Relaxed structures: C2/m Hf2Te(001) on Fd-3m LaRu2(110)

3 cells of Hf2Te(001) on 2 of LaRu2(110), with [130] along [1-1-2]; the film is strained by +1.0% and −3.4% in the plane and +1.2% along its normal. The learned potential PET-MAD placed the film on the substrate, for up to three pairs of terminations. DFT then relaxed up to 6 Å on each side of the interface, with the rest of the substrate held and the rest of the film rigid, and the same atoms of each slab alone.

The interface (48 Hf, 20 La, 40 Ru and 24 Te atoms), relaxed in r2SCAN+rVV10:
132
Lattice="5.4147 7.6575 0 -5.4147 7.6575 0 0 0 46.08" pbc="T T F"
La 0.032 6.192 7.087
La -2.647 11.04 7.089
La 2.767 11.04 7.089
La 0.032 13.85 7.087
Ru -4.014 8.609 7.507
Ru -1.3 8.645 7.507
Ru 1.401 8.609 7.507
Ru 4.115 8.645 7.507
Ru 0.055 2.861 8.678
Ru -2.67 6.731 8.658
Ru 2.745 6.731 8.658
Ru 0.055 10.518 8.678
Ru -1.327 4.782 9.769
Ru 1.397 4.795 9.751
Ru -1.327 12.44 9.769
Ru 1.397 12.452 9.751
La -5.383 7.612 10.09
La 0.032 7.612 10.09
La -2.677 9.617 10.094
La 2.738 9.617 10.094
Ru 0.006 2.924 11.321
Ru -2.687 6.646 11.322
Ru 2.728 6.646 11.322
Ru 0.006 10.582 11.321
La -2.707 3.829 12.651
La 2.707 3.829 12.651
La 0 5.743 12.651
Ru -4.061 8.615 12.651
Ru -1.354 8.615 12.651
Ru 1.354 8.615 12.651
Ru 4.061 8.615 12.651
La 0 13.401 12.651
Ru 0 2.872 14.005
Ru -2.707 6.7 14.005
Ru 2.707 6.7 14.005
Ru 0 10.529 14.005
La 0.003 7.618 15.296
La 2.705 9.625 15.301
La -0.011 15.27 15.298
Ru 1.421 4.795 15.448
La -2.711 9.495 15.351
Ru -1.413 12.437 15.445
Ru -1.287 4.72 15.476
Ru 1.294 12.381 15.474
Ru -2.706 6.354 16.696
Ru 2.7 6.766 16.724
Ru 0.023 2.961 16.76
Ru -0.019 10.618 16.764
Ru -4.056 8.279 17.94
Ru -1.353 8.283 17.939
Ru 1.225 8.758 17.91
Ru 4.2 8.761 17.914
La -2.706 11.335 18.133
La 0.131 5.733 18.262
La -0.127 13.389 18.262
La 2.712 11.234 18.556
Ru -2.703 6.269 19.238
Ru 2.715 7.133 19.221
Ru 0.542 2.57 19.413
Ru -0.529 10.226 19.415
Hf -2.701 8.711 20.299
Hf 0.942 8.492 20.628
Hf 4.487 8.492 20.629
Te -4.492 6.36 21.302
Te -0.911 6.361 21.302
Te 2.714 5.999 21.465
Te 2.714 10.473 21.917
Te 0.9 2.902 21.995
Te -0.886 10.559 21.997
Hf -2.701 5.54 23.446
Hf 0.838 5.512 23.481
Hf -0.825 13.169 23.482
Hf -4.498 8.019 23.818
Hf -0.902 8.02 23.818
Hf 2.714 7.963 23.81
Hf -0.929 2.86 24.234
Hf -2.701 10.537 24.24
Hf 0.944 10.518 24.235
Hf -0.895 5.578 25.813
Hf 2.714 5.578 25.813
Hf 0.909 13.236 25.813
Hf -2.7 8.084 26.232
Hf 0.909 8.084 26.232
Hf 4.519 8.084 26.232
Hf 0.91 2.989 26.638
Hf -0.895 10.646 26.638
Hf 2.715 10.646 26.638
Te -2.699 5.562 28.112
Te 0.91 5.562 28.112
Te -0.894 13.22 28.112
Te -0.894 2.244 28.776
Hf -4.503 7.668 28.839
Hf -0.893 7.668 28.839
Hf 2.716 7.668 28.839
Te -2.699 9.901 28.776
Te 0.911 9.901 28.776
Te -4.504 6.417 31.44
Te -0.894 6.417 31.44
Te 2.715 6.417 31.44
Hf -2.702 8.647 31.38
Hf 0.908 8.647 31.38
Hf 4.518 8.647 31.38
Te 0.909 3.097 32.11
Te -0.895 10.754 32.11
Te 2.714 10.754 32.11
Hf -2.7 5.67 33.583
Hf 0.91 5.67 33.583
Hf -0.895 13.328 33.583
Hf -4.504 8.241 33.985
Hf -0.895 8.241 33.985
Hf 2.715 8.241 33.985
Hf -0.894 3.092 34.409
Hf -2.699 10.749 34.409
Hf 0.911 10.749 34.409
Hf -0.896 5.67 35.971
Hf 2.713 5.67 35.971
Hf 0.908 13.327 35.971
Hf -2.7 8.176 36.376
Hf 0.91 8.176 36.376
Hf 4.52 8.176 36.376
Hf 0.91 3.028 36.798
Hf -0.895 10.686 36.798
Hf 2.715 10.686 36.798
Te -2.702 5.599 38.327
Te 0.908 5.599 38.327
Te -0.897 13.257 38.327
Hf -4.507 7.782 38.665
Hf -0.897 7.782 38.665
Hf 2.712 7.782 38.665
Te -0.894 2.296 39.033
Te -2.699 9.953 39.033
Te 0.911 9.953 39.033

The strained slab of C2/m Hf2Te(001) alone (48 Hf and 24 Te atoms), relaxed in r2SCAN+rVV10:
72
Lattice="5.4147 7.6575 0 -5.4147 7.6575 0 0 0 32" pbc="T T F"
Te -4.5 6.423 7.072
Te -0.89 6.423 7.072
Te 2.72 6.423 7.072
Hf -2.695 8.62 7.374
Hf 0.916 8.62 7.373
Hf 4.524 8.62 7.373
Te 0.915 3.147 7.784
Te -0.89 10.805 7.783
Te 2.72 10.805 7.784
Hf -2.695 5.741 9.307
Hf 0.915 5.741 9.307
Hf -0.89 13.398 9.307
Hf -4.501 8.251 9.685
Hf -0.889 8.251 9.685
Hf 2.72 8.251 9.685
Hf -0.89 3.036 10.109
Hf -2.695 10.693 10.109
Hf 0.915 10.693 10.109
Hf -0.89 5.582 11.706
Hf 2.72 5.582 11.706
Hf 0.915 13.24 11.706
Hf -2.695 8.088 12.125
Hf 0.915 8.088 12.125
Hf 4.525 8.088 12.125
Hf 0.915 2.993 12.53
Hf -0.89 10.651 12.53
Hf 2.72 10.651 12.53
Te -2.694 5.567 14.005
Te 0.916 5.567 14.005
Te -0.889 13.224 14.005
Te -0.888 2.248 14.668
Hf -4.498 7.672 14.732
Hf -0.888 7.672 14.732
Hf 2.722 7.672 14.732
Te -2.693 9.905 14.668
Te 0.917 9.905 14.668
Te -4.499 6.421 17.333
Te -0.889 6.421 17.333
Te 2.721 6.421 17.333
Hf -2.696 8.652 17.272
Hf 0.914 8.652 17.272
Hf 4.523 8.652 17.272
Te 0.915 3.101 18.003
Te -0.89 10.758 18.003
Te 2.72 10.758 18.003
Hf -2.694 5.674 19.475
Hf 0.915 5.674 19.475
Hf -0.889 13.332 19.475
Hf -4.499 8.245 19.878
Hf -0.889 8.245 19.878
Hf 2.721 8.245 19.878
Hf -0.889 3.096 20.301
Hf -2.694 10.753 20.301
Hf 0.916 10.753 20.301
Hf -0.891 5.674 21.863
Hf 2.719 5.674 21.863
Hf 0.914 13.332 21.863
Hf -2.694 8.181 22.268
Hf 0.915 8.181 22.268
Hf 4.525 8.181 22.268
Hf 0.916 3.032 22.691
Hf -0.889 10.69 22.691
Hf 2.721 10.69 22.691
Te -2.696 5.604 24.219
Te 0.913 5.604 24.219
Te -0.891 13.261 24.219
Hf -4.502 7.786 24.557
Hf -0.892 7.786 24.557
Hf 2.718 7.786 24.557
Te -0.889 2.3 24.926
Te -2.694 9.957 24.926
Te 0.916 9.957 24.926

The interface (48 Hf, 20 La, 40 Ru and 24 Te atoms), relaxed in r2SCAN+rVV10:
132
Lattice="5.4147 7.6575 0 -5.4147 7.6575 0 0 0 46.08" pbc="T T F"
Ru -2.662 6.224 6.801
Ru 2.753 6.224 6.801
La 0.033 7.412 7.445
La 0.033 15.07 7.445
La -2.685 9.84 7.538
La 2.73 9.84 7.538
Ru -1.186 4.617 7.893
Ru 1.258 4.625 7.882
Ru -1.186 12.274 7.893
Ru 1.258 12.283 7.882
Ru -2.673 6.8 9.127
Ru 2.741 6.8 9.127
Ru 0.027 2.735 9.221
Ru 0.027 10.392 9.221
Ru -4.05 8.544 10.335
Ru 1.365 8.544 10.335
Ru -1.32 8.557 10.325
Ru 4.094 8.557 10.325
La -2.685 3.801 10.54
La 0.02 5.79 10.511
La -2.685 11.458 10.54
La 0.021 13.448 10.511
Ru 0.013 2.885 11.826
Ru 0.013 10.543 11.826
Ru -2.704 6.721 11.889
Ru 2.711 6.721 11.889
La 0 0 13.168
Ru -1.354 4.786 13.168
Ru 1.354 4.786 13.168
La 0 7.657 13.168
La -2.707 9.572 13.168
La 2.707 9.572 13.168
Ru -1.354 12.443 13.168
Ru 1.354 12.443 13.168
Ru -0.002 2.781 14.53
Ru 2.686 6.748 14.546
Ru -2.7 6.754 14.54
Ru -0.01 10.482 14.549
La -2.646 3.797 15.752
La 2.627 3.793 15.771
La -0.006 5.755 15.834
La -0.014 13.382 15.752
Ru -4.086 8.609 15.934
Ru 4.079 8.614 15.926
Ru -1.399 8.541 16.046
Ru 1.406 8.534 16.047
Ru -0.003 10.32 17.195
Ru -0.01 2.897 17.29
Ru -2.579 6.703 17.296
Ru 2.559 6.685 17.311
Ru -1.387 12.079 18.223
Ru 1.382 12.1 18.204
La 0.001 15.12 18.509
Ru -1.279 4.863 18.559
Ru 1.274 4.866 18.617
La -2.965 9.683 18.717
La 2.962 9.686 18.697
La 0.011 7.593 19.018
Ru -3.234 6.316 19.803
Ru 3.286 6.33 19.805
Hf 0.033 12.34 20.462
Hf -1.702 4.772 21.137
Hf 1.827 4.761 21.177
Te 0.049 2.378 21.398
Te -1.72 10.179 21.631
Te 1.827 10.208 21.637
Te -3.587 6.778 22.334
Te 0.053 6.799 22.274
Te 3.695 6.786 22.334
Hf -3.591 9.424 23.709
Hf 3.696 9.429 23.712
Hf 0.054 9.484 23.781
Hf 0.056 4.233 24.064
Hf -1.821 11.906 24.113
Hf 1.923 11.91 24.119
Hf -1.737 6.779 24.549
Hf 1.843 6.779 24.549
Hf 0.052 14.417 24.564
Hf 0.053 1.812 26.113
Hf -1.752 9.47 26.113
Hf 1.858 9.47 26.113
Hf -1.752 4.317 26.532
Hf 1.858 4.317 26.532
Hf 0.053 11.975 26.532
Hf -3.557 6.88 26.938
Hf 0.053 6.88 26.938
Hf 3.663 6.88 26.938
Te -3.556 9.454 28.412
Te 0.054 9.454 28.412
Te 3.664 9.454 28.412
Hf 0.055 3.901 29.14
Te -1.75 6.135 29.076
Te 1.859 6.135 29.076
Hf -1.75 11.559 29.14
Hf 1.86 11.559 29.14
Te 0.054 13.792 29.076
Te 0.054 2.651 31.74
Hf -1.753 4.881 31.68
Hf 1.856 4.881 31.68
Te -1.751 10.308 31.74
Te 1.859 10.308 31.74
Hf 0.051 12.539 31.68
Te -3.557 6.988 32.41
Te 0.053 6.988 32.41
Te 3.663 6.988 32.41
Hf -3.557 9.561 33.883
Hf 0.053 9.561 33.883
Hf 3.663 9.561 33.883
Hf 0.054 4.474 34.285
Hf -1.751 12.132 34.285
Hf 1.859 12.132 34.285
Hf -1.751 6.983 34.709
Hf 1.859 6.983 34.709
Hf 0.054 14.64 34.709
Hf 0.052 1.903 36.271
Hf -1.753 9.561 36.271
Hf 1.857 9.561 36.271
Hf -1.752 4.41 36.676
Hf 1.858 4.41 36.676
Hf 0.053 12.068 36.676
Hf -3.556 6.919 37.098
Hf 0.054 6.919 37.098
Hf 3.663 6.919 37.098
Te -3.558 9.491 38.627
Te 0.051 9.491 38.627
Te 3.661 9.491 38.627
Hf 0.051 4.016 38.965
Hf -1.754 11.673 38.965
Hf 1.856 11.673 38.965
Te -1.751 6.187 39.333
Te 1.859 6.187 39.333
Te 0.054 13.844 39.333

The interface (48 Hf, 20 La, 40 Ru and 24 Te atoms), relaxed in r2SCAN+rVV10:
132
Lattice="5.4147 7.6575 0 -5.4147 7.6575 0 0 0 46.08" pbc="T T F"
Ru 0.046 2.995 6.976
Ru -2.672 6.567 6.963
Ru 2.742 6.567 6.963
Ru 0.046 10.653 6.976
La 0.029 7.477 7.498
La -2.685 9.756 7.498
La 2.73 9.756 7.498
La 0.029 15.134 7.498
Ru -1.327 4.781 8.012
Ru 1.377 4.8 8.012
Ru -1.327 12.438 8.012
Ru 1.377 12.458 8.012
Ru -2.68 6.923 9.341
Ru 2.734 6.923 9.341
Ru 0.02 2.655 9.351
Ru 0.02 10.312 9.351
La -2.697 3.815 10.616
La 0.011 5.771 10.619
Ru -4.041 8.608 10.575
Ru -1.339 8.624 10.568
Ru 1.374 8.608 10.575
Ru 4.075 8.624 10.568
La -2.697 11.473 10.616
La 0.011 13.428 10.619
Ru 0 2.872 12.051
Ru -2.707 6.7 12.051
Ru 2.707 6.7 12.051
Ru 0 10.529 12.051
La 0 0 13.404
Ru -1.354 4.786 13.404
Ru 1.354 4.786 13.404
La 0 7.657 13.404
La -2.707 9.572 13.404
La 2.707 9.572 13.404
Ru -1.354 12.443 13.404
Ru 1.354 12.443 13.404
Ru -2.706 6.739 14.832
Ru 2.704 6.736 14.834
Ru 0 10.512 14.806
Ru 0.002 2.769 14.877
La -2.692 11.467 15.996
La 2.696 11.469 15.989
La 0 13.493 16.023
La 0 5.651 16.051
Ru 1.31 8.499 16.148
Ru -1.314 8.502 16.153
Ru -4.054 8.606 16.179
Ru 4.05 8.603 16.177
Ru 0.003 10.51 17.392
Ru -2.65 6.597 17.541
Ru 2.656 6.589 17.544
Ru 0.003 2.917 17.624
La -2.504 9.553 18.626
La 2.507 9.555 18.613
Ru -1.301 12.5 18.636
Ru 1.289 12.506 18.619
Ru -1.441 4.661 18.846
Ru 1.425 4.659 18.852
La 0.004 7.226 19.046
La -0.006 15.27 19.038
Hf -2.033 12.094 21.017
Hf 1.98 12.096 21.005
Hf -0.023 4.294 21.051
Te -0.024 9.966 21.264
Te -3.666 9.656 21.543
Te 3.615 9.659 21.546
Te -1.782 6.465 22.107
Te 1.731 6.469 22.111
Te -0.025 13.966 22.138
Hf -1.777 9.065 23.596
Hf 1.724 9.067 23.597
Hf -0.025 1.331 23.667
Hf -1.797 3.883 23.929
Hf 1.745 3.883 23.927
Hf -0.028 11.52 23.964
Hf -3.589 6.375 24.405
Hf -0.027 6.381 24.423
Hf 3.538 6.376 24.404
Hf -3.636 9.046 25.978
Hf -0.026 9.046 25.978
Hf 3.584 9.046 25.978
Hf -0.026 3.894 26.397
Hf -1.831 11.551 26.397
Hf 1.779 11.551 26.397
Hf -1.831 6.457 26.802
Hf 1.779 6.457 26.802
Hf -0.026 14.114 26.802
Te -0.025 1.373 28.276
Te -1.83 9.03 28.276
Te 1.78 9.03 28.276
Te -3.634 5.712 28.94
Te -0.024 5.712 28.94
Te 3.585 5.712 28.94
Hf -1.829 3.478 29.004
Hf 1.781 3.478 29.004
Hf -0.024 11.136 29.004
Hf -0.027 4.458 31.544
Hf -1.832 12.115 31.544
Hf 1.778 12.115 31.544
Te -3.635 9.885 31.605
Te -0.025 9.885 31.605
Te 3.585 9.885 31.605
Te -1.831 6.565 32.274
Te 1.779 6.565 32.274
Te -0.026 14.222 32.274
Hf -0.026 1.48 33.747
Hf -1.831 9.138 33.747
Hf 1.779 9.138 33.747
Hf -1.83 4.051 34.15
Hf 1.78 4.051 34.15
Hf -0.025 11.709 34.15
Hf -3.635 6.559 34.573
Hf -0.025 6.559 34.573
Hf 3.585 6.559 34.573
Hf -3.637 9.138 36.135
Hf -0.027 9.138 36.135
Hf 3.583 9.138 36.135
Hf -0.026 3.987 36.54
Hf -1.831 11.644 36.54
Hf 1.779 11.644 36.54
Hf -1.83 6.496 36.962
Hf 1.78 6.496 36.962
Hf -0.025 14.154 36.962
Te -0.028 1.41 38.491
Te -1.832 9.067 38.491
Te 1.777 9.067 38.491
Hf -1.833 3.592 38.829
Hf 1.777 3.592 38.829
Hf -0.028 11.25 38.829
Te -3.635 5.763 39.198
Te -0.025 5.763 39.198
Te 3.585 5.763 39.198
